Relaxed crystal structures

Nb2MoO6 (P-31m), relaxed in r2SCAN+rVV10:
{"group": "P-31m", "cell": {"a": 5.156, "c": 4.524}, "sites": [["Nb", "2c", "1/3", "2/3", 0], ["Mo", "1b", 0, 0, 0.5], ["O", "6k", 0.3386, 0, 0.2417]]}

Nb2MoO6 (P21/c), relaxed in r2SCAN+rVV10:
{"group": "P2_1/c", "cell": {"a": 17.512, "b": 4.847, "c": 5.667, "beta": 121.46}, "sites": [["Mo", "4e", 0.0731, 0.9871, 0.0188], ["Nb", "4e", 0.4085, 0.9778, 0.0164], ["Nb", "4e", 0.749, 0.9813, 0.0101], ["O", "4e", 0.0363, 0.2203, 0.2358], ["O", "4e", 0.372, 0.2278, 0.2225], ["O", "4e", 0.7127, 0.2276, 0.2174], ["O", "4e", 0.1256, 0.7001, 0.307], ["O", "4e", 0.4677, 0.6981, 0.2957], ["O", "4e", 0.8063, 0.6964, 0.2869]]}

WMo2O8 (P-3m1), relaxed in r2SCAN+rVV10:
{"group": "P-3m1", "cell": {"a": 5.637, "c": 6.023}, "sites": [["W", "1a", 0, 0, 0], ["Mo", "2d", "1/3", "2/3", 0.2988], ["O", "2d", "1/3", "2/3", 0.5831], ["O", "6i", 0.1619, 0.8381, 0.1824]]}

WMo2O8 (Cmmm), relaxed in r2SCAN+rVV10:
{"group": "Cmmm", "cell": {"a": 3.792, "b": 20.285, "c": 3.777}, "sites": [["W", "2a", 0, 0, 0], ["Mo", "4i", 0, 0.1845, 0], ["O", "2b", 0.5, 0, 0], ["O", "2d", 0, 0, 0.5], ["O", "4i", 0, 0.0964, 0], ["O", "4i", 0, 0.2929, 0], ["O", "4j", 0, 0.1878, 0.5]]}
